Relaxed structures from a DFT study of Te on Si's site at the intrinsic stacking fault on (111) in SiC (F-43m)

They can include metastable forms, forms that only their symmetry keeps from distorting, and reference structures, such as a clean host or a free molecule. Many lattices were held, and may come from another functional. Learned potentials proposed many of the starting structures, and made any amorphous part.

A periodic cell with the fault and a point defect at one site (132 C, 131 Si and 1 Te atoms), relaxed in r2SCAN:
264
Lattice="9.2362 -5.3325 0 0 10.6651 0 0 0 27.6685" pbc="T T T"
C 3.069 -0.157 1.816
C 1.399 2.735 1.817
C 4.751 2.742 1.827
C 7.674 -2.661 1.871
C 6.151 -0.001 1.874
C 9.217 0.006 1.87
C 7.712 2.67 1.871
C 3.075 5.326 1.874
C 6.169 5.343 1.871
C 9.232 5.33 1.872
C 1.532 7.976 1.871
C 4.614 7.978 1.87
Si 9.164 -3.574 2.515
Si 4.66 -0.941 2.516
Si 7.693 -0.891 2.51
Te 3.075 1.774 2.507
Si 6.224 1.761 2.519
Si 9.234 1.773 2.508
Si 7.693 4.441 2.509
Si 1.516 4.505 2.516
Si 4.637 4.509 2.519
Si 3.075 7.107 2.51
Si 6.153 7.109 2.508
Si 1.487 9.723 2.515
C 6.158 -3.554 4.393
C 1.54 -0.89 4.393
C 4.618 -0.889 4.394
C 7.698 -0.889 4.393
C 0 1.778 4.393
C 6.162 1.779 4.396
C 1.539 4.444 4.394
C 4.622 4.446 4.396
C 7.697 4.444 4.393
C 0.001 7.109 4.393
C 3.079 7.111 4.393
C 3.085 1.781 4.559
Si 6.166 -1.782 5.03
Si 9.233 -1.775 5.03
Si 7.708 0.885 5.031
Si 6.164 3.558 5.031
Si 9.231 3.55 5.029
Si 1.54 6.23 5.03
Si 4.621 6.232 5.031
Si 7.69 6.219 5.029
Si 3.08 8.883 5.03
Si 1.494 0.862 5.069
Si 4.671 0.862 5.071
Si 3.082 3.613 5.071
C 7.7 -4.443 6.911
C 3.083 -1.775 6.91
C 6.163 -1.776 6.911
C 1.539 0.888 6.93
C 4.63 0.887 6.932
C 7.702 0.89 6.912
C 0.005 3.557 6.91
C 3.083 3.566 6.932
C 6.161 3.557 6.911
C 1.544 6.224 6.912
C 4.622 6.225 6.912
C 0.003 8.89 6.911
Si 4.623 -2.663 7.541
Si 7.702 -2.665 7.54
Si 3.084 -0.004 7.549
Si 1.539 2.672 7.549
Si 4.628 2.672 7.549
Si 7.701 2.667 7.541
Si 0.006 5.335 7.541
Si 6.161 5.335 7.541
Si 1.543 8.002 7.54
Si 6.171 -0.003 7.552
Si 3.083 5.346 7.552
Si 9.232 5.33 7.55
C 4.623 -2.663 9.425
C 7.702 -2.664 9.424
C 0.003 0.001 9.429
C 3.084 0.002 9.428
C 6.166 0.001 9.431
C 1.544 2.669 9.428
C 4.624 2.669 9.428
C 7.702 2.668 9.424
C 0.006 5.335 9.425
C 3.084 5.339 9.431
C 6.162 5.335 9.424
C 1.544 8.002 9.424
Si 6.162 -3.552 10.051
Si 1.543 -0.887 10.053
Si 4.624 -0.887 10.054
Si 7.704 -0.887 10.054
Si 0.004 1.78 10.053
Si 3.084 1.78 10.053
Si 6.164 1.78 10.054
Si 1.544 4.448 10.054
Si 4.623 4.448 10.054
Si 7.7 4.445 10.053
Si 0.005 7.113 10.051
Si 3.084 7.115 10.054
C 6.161 -3.553 11.935
C 1.543 -0.887 11.937
C 4.622 -0.887 11.937
C 7.702 -0.887 11.937
C 0.004 1.78 11.937
C 3.083 1.78 11.937
C 6.162 1.78 11.937
C 1.543 4.446 11.937
C 4.622 4.446 11.937
C 7.7 4.445 11.937
C 0.004 7.112 11.935
C 3.083 7.114 11.937
Si 7.7 -4.442 12.567
Si 3.082 -1.775 12.568
Si 6.162 -1.776 12.567
Si 1.543 0.891 12.567
Si 4.622 0.891 12.567
Si 7.701 0.89 12.567
Si 0.004 3.557 12.568
Si 3.082 3.557 12.567
Si 6.161 3.557 12.568
Si 1.543 6.224 12.567
Si 4.622 6.224 12.567
Si 0.003 8.889 12.567
C 7.699 -4.443 14.456
C 3.08 -1.776 14.457
C 6.159 -1.777 14.457
C 1.541 0.889 14.456
C 4.62 0.89 14.457
C 7.699 0.889 14.456
C 0.002 3.556 14.457
C 3.08 3.556 14.457
C 6.159 3.556 14.457
C 1.541 6.222 14.457
C 4.62 6.222 14.457
C 0.002 8.888 14.456
Si 6.159 -3.554 15.086
Si 1.541 -0.888 15.086
Si 4.619 -0.888 15.086
Si 7.698 -0.888 15.086
Si 0.001 1.778 15.086
Si 3.08 1.778 15.086
Si 6.159 1.778 15.086
Si 1.541 4.444 15.086
Si 4.619 4.444 15.086
Si 7.698 4.444 15.086
Si 0.001 7.111 15.086
Si 3.08 7.111 15.086
C 9.235 -3.556 16.976
C 4.617 -0.89 16.976
C 7.696 -0.89 16.976
C 3.078 1.777 16.975
C 6.157 1.777 16.976
C 1.538 4.443 16.976
C 4.617 4.443 16.976
C 7.696 4.443 16.976
C -0.001 7.109 16.976
C 3.078 7.109 16.976
C 6.157 7.109 16.976
C 1.538 9.775 16.976
Si 6.156 -1.779 17.601
Si 9.235 -1.779 17.601
Si 1.538 0.888 17.6
Si 4.617 0.888 17.6
Si 7.696 0.888 17.601
Si 3.077 3.554 17.6
Si 6.156 3.554 17.601
Si 9.235 3.554 17.601
Si 1.538 6.22 17.601
Si 4.617 6.22 17.601
Si 7.696 6.22 17.601
Si 3.077 8.886 17.601
C 6.154 -1.78 19.485
C 9.233 -1.78 19.485
C 1.536 0.886 19.485
C 4.614 0.887 19.485
C 7.693 0.887 19.485
C 3.075 3.552 19.485
C 6.154 3.553 19.486
C 9.233 3.552 19.485
C 1.536 6.219 19.485
C 4.615 6.219 19.485
C 7.693 6.219 19.485
C 3.075 8.885 19.485
Si 7.693 -2.669 20.111
Si 3.075 -0.003 20.111
Si 6.153 -0.002 20.11
Si 9.232 -0.003 20.112
Si 1.536 2.664 20.111
Si 4.614 2.664 20.111
Si 7.693 2.664 20.112
Si 3.075 5.329 20.11
Si 6.154 5.33 20.112
Si 9.233 5.33 20.11
Si 1.536 7.996 20.111
Si 4.614 7.996 20.112
C 7.691 -2.67 21.998
C 3.073 -0.004 21.997
C 6.151 -0.003 21.996
C 9.23 -0.004 21.998
C 1.534 2.662 21.997
C 4.613 2.662 21.998
C 7.692 2.663 21.998
C 3.073 5.327 21.996
C 6.152 5.329 21.998
C 9.231 5.329 21.996
C 1.534 7.994 21.998
C 4.612 7.994 21.998
Si 9.23 -3.559 22.62
Si 4.612 -0.893 22.62
Si 7.689 -0.891 22.62
Si 3.073 1.774 22.62
Si 6.152 1.774 22.621
Si 9.231 1.773 22.624
Si 1.533 4.44 22.621
Si 4.613 4.44 22.621
Si 7.693 4.441 22.621
Si 3.073 7.104 22.62
Si 6.152 7.106 22.623
Si 1.534 9.772 22.62
C 9.229 -3.558 24.508
C 4.611 -0.894 24.509
C 7.685 -0.89 24.506
C 3.072 1.773 24.509
C 6.152 1.775 24.51
C 9.23 1.773 24.512
C 1.532 4.439 24.509
C 4.613 4.439 24.51
C 7.695 4.442 24.508
C 3.072 7.1 24.506
C 6.151 7.106 24.511
C 1.533 9.771 24.508
Si 6.15 -1.782 25.134
Si 9.222 -1.778 25.122
Si 1.531 0.883 25.123
Si 4.613 0.884 25.126
Si 7.69 0.886 25.135
Si 3.073 3.553 25.126
Si 6.158 3.555 25.125
Si 9.231 3.55 25.135
Si 1.532 6.216 25.134
Si 4.613 6.216 25.135
Si 7.691 6.219 25.135
Si 3.072 8.875 25.122
C 6.147 -1.781 27.025
C 9.214 -1.773 27.01
C 1.531 0.883 27.023
C 4.612 0.884 27.026
C 7.688 0.887 27.026
C 3.072 3.551 27.026
C 6.167 3.56 27.014
C 9.234 3.551 27.025
C 1.532 6.213 27.025
C 4.613 6.214 27.025
C 7.693 6.22 27.025
C 3.072 8.865 27.01
Si 7.683 -2.669 27.647
Si 3.071 -0.03 27.584
Si 6.156 -0.007 27.65
Si 9.226 0.001 27.647
Si 1.51 2.674 27.584
Si 4.635 2.676 27.589
Si 7.699 2.663 27.649
Si 6.156 5.335 27.649
Si 9.225 5.325 27.649
Si 1.53 7.988 27.647
Si 4.615 7.989 27.647
Si 3.073 5.334 27.65

A periodic cell with the fault and a point defect at one site (132 C, 131 Si and 1 Te atoms), relaxed in r2SCAN:
264
Lattice="9.2362 -5.3325 0 0 10.6651 0 0 0 27.6685" pbc="T T T"
Si 7.654 -2.595 0.016
Si 3.161 0.001 0.016
Si 7.66 2.593 0.016
Si 1.582 2.736 0.016
Si 6.076 5.336 0.016
Si 1.58 7.925 0.016
C 7.693 -2.658 1.888
C 3.089 -0.002 1.888
C 6.158 -0.001 1.882
C 1.544 2.673 1.888
C 4.619 2.665 1.882
C 7.692 2.657 1.888
C 0.001 5.332 1.881
C 3.08 5.331 1.882
C 6.148 5.33 1.888
C 1.546 7.989 1.888
C 4.619 7.997 1.882
C 0 10.663 1.918
Si 4.624 -0.895 2.518
Si 7.699 -0.882 2.519
Si 0 1.8 2.513
Si 3.082 1.778 2.509
Si 6.152 1.774 2.519
Si 1.539 4.45 2.518
Si 4.613 4.438 2.519
Si 7.676 4.43 2.514
Si 0 7.106 2.509
Si 3.087 7.106 2.519
Si 6.155 7.11 2.509
Si 1.561 9.763 2.514
C 4.62 -0.891 4.4
C 7.697 -0.888 4.401
C 0 1.777 4.394
C 3.079 1.776 4.396
C 6.156 1.775 4.4
C 1.54 4.444 4.4
C 4.616 4.441 4.401
C 7.696 4.442 4.395
C 0 7.109 4.396
C 3.081 7.107 4.401
C 6.158 7.108 4.396
C 1.541 9.774 4.395
Si 6.159 -1.779 5.027
Si 1.539 0.887 5.023
Si 4.618 0.886 5.027
Si 7.697 0.888 5.027
Si 0 3.555 5.025
Si 3.078 3.553 5.027
Si 6.156 3.552 5.025
Si 1.54 6.221 5.027
Si 4.619 6.219 5.027
Si 7.698 6.22 5.023
Si 0 8.886 5.023
Si 3.081 8.885 5.025
C 6.158 -1.779 6.911
C 1.539 0.887 6.908
C 4.618 0.887 6.911
C 7.697 0.888 6.911
C 0 3.554 6.91
C 3.078 3.553 6.911
C 6.157 3.554 6.91
C 1.539 6.221 6.911
C 4.619 6.22 6.911
C 7.697 6.22 6.908
C 0 8.887 6.908
C 3.079 8.886 6.91
Si 7.697 -2.668 7.537
Si 0 -0.001 7.535
Si 3.079 -0.001 7.537
Si 6.158 -0.001 7.537
Si 1.54 2.665 7.537
Si 4.618 2.665 7.538
Si 7.697 2.665 7.537
Si 0 5.332 7.538
Si 3.079 5.331 7.537
Si 6.158 5.331 7.537
Si 1.539 7.998 7.537
Si 4.619 7.997 7.538
C 4.618 -2.667 9.422
C 7.697 -2.667 9.422
C 0 0 9.421
C 3.078 0 9.422
C 6.157 0 9.422
C 1.539 2.666 9.422
C 4.618 2.666 9.422
C 7.697 2.666 9.422
C 0 5.332 9.422
C 3.079 5.332 9.422
C 6.158 5.333 9.422
C 1.539 7.999 9.422
Si 6.158 -3.555 10.048
Si 1.539 -0.889 10.048
Si 4.618 -0.889 10.048
Si 7.697 -0.889 10.048
Si 0 1.777 10.048
Si 3.079 1.777 10.048
Si 6.158 1.777 10.048
Si 1.539 4.443 10.048
Si 4.619 4.444 10.048
Si 7.697 4.444 10.048
Si 0 7.11 10.048
Si 3.079 7.11 10.048
C 6.158 -3.554 11.933
C 1.539 -0.888 11.932
C 4.618 -0.888 11.933
C 7.697 -0.889 11.933
C 0 1.778 11.932
C 3.079 1.778 11.933
C 6.158 1.778 11.933
C 1.54 4.444 11.933
C 4.619 4.445 11.933
C 7.697 4.444 11.932
C 0 7.11 11.933
C 3.079 7.111 11.933
Si 7.697 -4.443 12.564
Si 3.079 -1.777 12.564
Si 6.157 -1.777 12.564
Si 1.539 0.889 12.564
Si 4.619 0.89 12.565
Si 7.697 0.889 12.565
Si 0 3.555 12.564
Si 3.079 3.556 12.565
Si 6.158 3.556 12.564
Si 1.54 6.222 12.565
Si 4.618 6.222 12.565
Si 0 8.888 12.564
C 7.697 -4.443 14.454
C 3.079 -1.776 14.454
C 6.158 -1.776 14.454
C 1.539 0.89 14.454
C 4.618 0.89 14.454
C 7.697 0.89 14.454
C 0 3.556 14.454
C 3.079 3.556 14.454
C 6.157 3.556 14.454
C 1.539 6.222 14.454
C 4.618 6.222 14.454
C 0 8.889 14.454
Si 6.158 -3.554 15.085
Si 1.539 -0.888 15.084
Si 4.618 -0.888 15.085
Si 7.697 -0.888 15.085
Si 0 1.779 15.084
Si 3.079 1.779 15.085
Si 6.158 1.779 15.085
Si 1.539 4.445 15.085
Si 4.618 4.445 15.085
Si 7.697 4.445 15.084
Si 0 7.111 15.085
Si 3.079 7.111 15.085
C 6.158 -3.554 16.975
C 1.54 -0.887 16.974
C 4.618 -0.888 16.974
C 7.697 -0.887 16.974
C 0 1.779 16.974
C 3.079 1.779 16.975
C 6.158 1.779 16.974
C 1.54 4.445 16.975
C 4.618 4.445 16.975
C 7.697 4.445 16.974
C 0.001 7.112 16.975
C 3.079 7.111 16.974
Si 7.698 -4.443 17.601
Si 3.079 -1.776 17.6
Si 6.158 -1.776 17.601
Si 1.539 0.89 17.601
Si 4.619 0.89 17.601
Si 7.697 0.89 17.601
Si 0 3.556 17.6
Si 3.079 3.557 17.601
Si 6.159 3.557 17.6
Si 1.54 6.223 17.601
Si 4.619 6.223 17.601
Si 0 8.89 17.601
C 7.699 -4.443 19.486
C 3.078 -1.775 19.484
C 6.158 -1.776 19.485
C 1.539 0.89 19.486
C 4.62 0.89 19.486
C 7.698 0.89 19.485
C 0.001 3.555 19.484
C 3.08 3.557 19.486
C 6.16 3.557 19.484
C 1.541 6.222 19.485
C 4.619 6.222 19.486
C 0.001 8.89 19.486
Si 4.617 -2.664 20.111
Si 7.697 -2.666 20.112
Si 0.001 0.001 20.117
Si 3.079 0.002 20.112
Si 6.158 0.001 20.114
Si 1.541 2.667 20.112
Si 4.621 2.668 20.111
Si 7.699 2.668 20.112
Si 0.001 5.332 20.111
Si 3.08 5.334 20.114
Si 6.159 5.335 20.112
Si 1.539 8 20.112
C 4.613 -2.662 21.995
C 7.695 -2.667 21.998
C 0.001 0.001 22.008
C 3.079 0.004 21.998
C 6.158 0.001 22.002
C 1.543 2.666 21.998
C 4.625 2.671 21.995
C 7.701 2.666 21.998
C 0.001 5.327 21.995
C 3.08 5.334 22.002
C 6.158 5.337 21.999
C 1.538 7.999 21.998
Si 6.15 -3.549 22.617
Si 1.546 -0.891 22.627
Si 4.615 -0.886 22.626
Si 7.699 -0.891 22.626
Si 0.001 1.785 22.626
Si 3.088 1.783 22.617
Si 6.162 1.781 22.626
Si 1.539 4.441 22.626
Si 4.622 4.446 22.626
Si 7.693 4.442 22.627
Si 0.001 7.102 22.617
Si 3.077 7.114 22.626
C 6.143 -3.546 24.499
C 1.551 -0.894 24.521
C 4.616 -0.885 24.514
C 7.696 -0.893 24.514
C 0.001 1.79 24.521
C 3.095 1.787 24.498
C 6.163 1.779 24.514
C 1.542 4.44 24.514
C 4.622 4.448 24.514
C 7.688 4.438 24.521
C 0.001 7.092 24.499
C 3.075 7.111 24.514
Si 7.685 -4.435 25.111
Si 3.085 -1.78 25.139
Si 6.152 -1.77 25.137
Si 1.554 0.897 25.11
Si 4.628 0.891 25.137
Si 7.695 0.88 25.137
Si 0.001 3.561 25.139
Si 3.086 3.562 25.137
Si 6.154 3.553 25.14
Si 1.544 6.212 25.137
Si 4.61 6.224 25.137
Si 0.001 8.872 25.111
C 7.475 -4.312 27.016
C 3.072 -1.774 27.039
C 6.132 -1.752 27.026
C 4.652 0.899 27.026
C 7.689 0.854 27.026
C 1.76 1.016 27.014
C 0.001 3.546 27.039
C 3.106 3.578 27.026
C 6.168 3.56 27.039
C 1.55 6.186 27.026
C 4.584 6.231 27.026
C 0.004 8.629 27.015
Te 0 -0.001 27.38
Si 4.619 -2.666 27.662
Si 6.158 0 27.655
Si 4.621 2.667 27.662
Si 0.002 5.332 27.662
Si 3.079 5.331 27.655

A periodic cell with the fault and a point defect at one site (132 C, 131 Si and 1 Te atoms), relaxed in r2SCAN:
264
Lattice="9.2362 -5.3325 0 0 10.6651 0 0 0 27.6685" pbc="T T T"
Si 3.095 -0.013 0.003
Si 1.536 2.687 0.003
Te 9.011 5.203 0.084
C 4.628 -2.66 1.88
C 7.71 -2.661 1.877
C 3.096 0.005 1.887
C 6.166 0.007 1.881
C 1.552 2.68 1.887
C 4.63 2.674 1.879
C 7.716 2.666 1.884
C 0.009 5.338 1.88
C 3.088 5.337 1.881
C 6.167 5.35 1.884
C 1.55 8.008 1.877
C 0.072 0.042 2.136
Si 6.162 -3.546 2.517
Si 4.635 -0.886 2.512
Si 7.706 -0.873 2.514
Si 3.089 1.784 2.515
Si 6.17 1.781 2.515
Si 7.685 4.437 2.535
Si 1.55 4.458 2.511
Si 4.627 4.453 2.515
Si 0.009 7.11 2.516
Si 3.096 7.111 2.514
Si 1.609 -0.897 2.576
Si 0.027 1.842 2.576
C 6.168 -3.549 4.401
C 1.564 -0.899 4.44
C 4.629 -0.886 4.401
C 7.705 -0.879 4.4
C 0.003 1.804 4.44
C 3.085 1.782 4.399
C 6.163 1.784 4.4
C 4.627 4.446 4.4
C 7.697 4.444 4.421
C 1.547 4.452 4.401
C 0.011 7.116 4.4
C 3.091 7.113 4.4
Si 7.701 -4.436 5.04
Si 3.099 -1.783 5.048
Si 6.169 -1.772 5.03
Si 1.549 0.894 5.036
Si 4.626 0.893 5.028
Si 7.704 0.897 5.025
Si 0.005 3.576 5.048
Si 3.086 3.56 5.028
Si 6.16 3.557 5.038
Si 1.549 6.23 5.03
Si 4.629 6.223 5.025
Si 0.009 8.887 5.04
C 7.702 -4.44 6.921
C 3.093 -1.777 6.926
C 6.166 -1.774 6.915
C 1.547 0.893 6.92
C 4.624 0.892 6.913
C 7.703 0.894 6.913
C 0.007 3.567 6.926
C 3.084 3.559 6.913
C 6.161 3.557 6.92
C 1.547 6.227 6.915
C 4.626 6.224 6.913
C 0.006 8.89 6.921
Si 4.629 -2.665 7.546
Si 7.704 -2.661 7.544
Si 0.006 0.003 7.544
Si 3.087 0.003 7.545
Si 6.164 0.004 7.54
Si 1.546 2.672 7.545
Si 4.622 2.669 7.542
Si 7.701 2.67 7.544
Si 0.007 5.342 7.546
Si 3.085 5.336 7.54
Si 6.163 5.335 7.544
Si 1.547 8.002 7.544
C 4.625 -2.666 9.429
C 7.702 -2.663 9.428
C 0.005 0.003 9.428
C 3.084 0.002 9.428
C 6.162 0.002 9.425
C 1.544 2.669 9.428
C 4.621 2.668 9.427
C 7.701 2.668 9.428
C 0.005 5.338 9.429
C 3.084 5.335 9.425
C 6.162 5.334 9.428
C 1.545 8.001 9.428
Si 6.163 -3.554 10.054
Si 1.544 -0.887 10.053
Si 4.623 -0.887 10.052
Si 7.701 -0.886 10.052
Si 0.005 1.78 10.053
Si 3.083 1.78 10.053
Si 6.161 1.779 10.052
Si 1.544 4.447 10.052
Si 4.622 4.445 10.052
Si 7.701 4.446 10.052
Si 0.004 7.113 10.054
Si 3.084 7.112 10.052
C 6.161 -3.555 11.938
C 1.542 -0.888 11.937
C 4.621 -0.888 11.936
C 7.699 -0.888 11.937
C 0.003 1.779 11.937
C 3.081 1.778 11.937
C 6.16 1.778 11.936
C 1.542 4.445 11.936
C 4.621 4.444 11.936
C 7.7 4.444 11.936
C 0.003 7.112 11.938
C 3.082 7.11 11.936
Si 7.699 -4.443 12.567
Si 3.081 -1.777 12.566
Si 6.16 -1.777 12.566
Si 1.542 0.889 12.566
Si 4.62 0.889 12.566
Si 7.699 0.89 12.566
Si 0.002 3.556 12.566
Si 3.081 3.556 12.566
Si 6.16 3.555 12.566
Si 1.542 6.222 12.566
Si 4.621 6.221 12.566
Si 0.002 8.888 12.567
C 7.697 -4.445 14.455
C 3.079 -1.778 14.455
C 6.158 -1.778 14.455
C 1.54 0.888 14.455
C 4.619 0.888 14.455
C 7.697 0.888 14.455
C 0.001 3.555 14.455
C 3.079 3.554 14.455
C 6.158 3.554 14.455
C 1.54 6.221 14.455
C 4.619 6.22 14.455
C 0 8.887 14.455
Si 6.158 -3.556 15.084
Si 1.539 -0.889 15.083
Si 4.618 -0.889 15.084
Si 7.697 -0.889 15.084
Si 0 1.777 15.083
Si 3.079 1.777 15.084
Si 6.158 1.777 15.084
Si 1.54 4.443 15.084
Si 4.618 4.443 15.084
Si 7.697 4.443 15.084
Si 0 7.109 15.084
Si 3.079 7.109 15.083
C 9.234 -3.558 16.972
C 4.616 -0.89 16.973
C 7.695 -0.891 16.973
C 3.077 1.776 16.973
C 6.156 1.776 16.973
C 9.234 1.775 16.973
C 1.538 4.442 16.973
C 4.616 4.442 16.973
C 7.694 4.442 16.973
C 3.077 7.108 16.973
C 6.155 7.108 16.973
C 1.537 9.775 16.972
Si 6.155 -1.779 17.597
Si 9.234 -1.781 17.595
Si 1.537 0.887 17.597
Si 4.616 0.887 17.598
Si 7.695 0.886 17.597
Si 3.077 3.553 17.598
Si 6.155 3.553 17.597
Si 9.234 3.553 17.597
Si 1.537 6.219 17.597
Si 4.615 6.219 17.597
Si 7.694 6.219 17.597
Si 3.075 8.886 17.595
C 6.152 -1.78 19.481
C 9.232 -1.784 19.478
C 1.535 0.886 19.481
C 4.615 0.886 19.482
C 7.693 0.885 19.482
C 3.075 3.552 19.482
C 6.152 3.551 19.481
C 9.231 3.551 19.481
C 1.535 6.217 19.481
C 4.613 6.219 19.482
C 7.692 6.218 19.481
C 3.072 8.886 19.478
Si 7.691 -2.67 20.105
Si 3.075 -0.002 20.106
Si 6.153 -0.004 20.109
Si 9.232 -0.008 20.103
Si 1.536 2.663 20.106
Si 4.613 2.663 20.11
Si 7.691 2.663 20.106
Si 3.074 5.33 20.109
Si 6.152 5.329 20.106
Si 9.231 5.329 20.105
Si 1.534 7.995 20.105
Si 4.609 7.999 20.103
C 7.687 -2.672 21.991
C 3.073 -0.002 21.991
C 6.151 -0.005 21.996
C 9.23 -0.015 21.985
C 1.535 2.662 21.991
C 4.612 2.663 21.998
C 7.689 2.661 21.992
C 3.072 5.329 21.995
C 6.149 5.328 21.992
C 9.23 5.329 21.991
C 1.53 7.993 21.991
C 4.602 8.001 21.985
Si 9.233 -3.558 22.61
Si 4.61 -0.891 22.62
Si 7.689 -0.895 22.62
Si 3.072 1.773 22.62
Si 6.152 1.772 22.623
Si 9.226 1.758 22.602
Si 1.534 4.437 22.62
Si 4.611 4.441 22.623
Si 7.689 4.439 22.612
Si 3.069 7.107 22.62
Si 6.135 7.11 22.602
Si 1.536 9.774 22.61
C 9.231 -3.554 24.498
C 4.607 -0.889 24.509
C 7.687 -0.899 24.508
C 9.223 1.742 24.477
C 3.071 1.773 24.511
C 6.151 1.773 24.51
C 1.534 4.435 24.509
C 4.611 4.44 24.51
C 7.696 4.443 24.51
C 3.065 7.107 24.508
C 6.12 7.116 24.477
C 1.537 9.772 24.498
Si 7.665 -4.41 25.061
Si 6.145 -1.778 25.135
Si 9.227 -1.78 25.137
Si 1.529 0.883 25.115
Si 4.611 0.888 25.141
Si 7.685 0.876 25.133
Si 3.074 3.549 25.14
Si 6.147 3.549 25.134
Si 1.532 6.211 25.135
Si 4.601 6.217 25.133
Si 0.013 8.844 25.061
Si 3.071 8.881 25.137
C 7.531 -4.277 26.908
C 0.061 8.661 26.908
C 3.083 -1.78 27.027
C 6.128 -1.751 27.028
C 1.565 0.904 27.019
C 4.61 0.894 27.03
C 7.685 0.869 27.027
C 3.079 3.546 27.03
C 0 3.56 27.027
C 6.158 3.556 27.016
C 1.547 6.183 27.027
C 4.595 6.221 27.027
Si 7.672 -2.584 27.65
Si 1.598 7.937 27.649
Si 4.617 -2.665 27.663
Si 6.141 0.007 27.662
Si 7.677 2.642 27.663
Si 4.616 2.666 27.655
Si 0.001 5.332 27.663
Si 3.076 5.315 27.662
Si 6.126 5.328 27.662
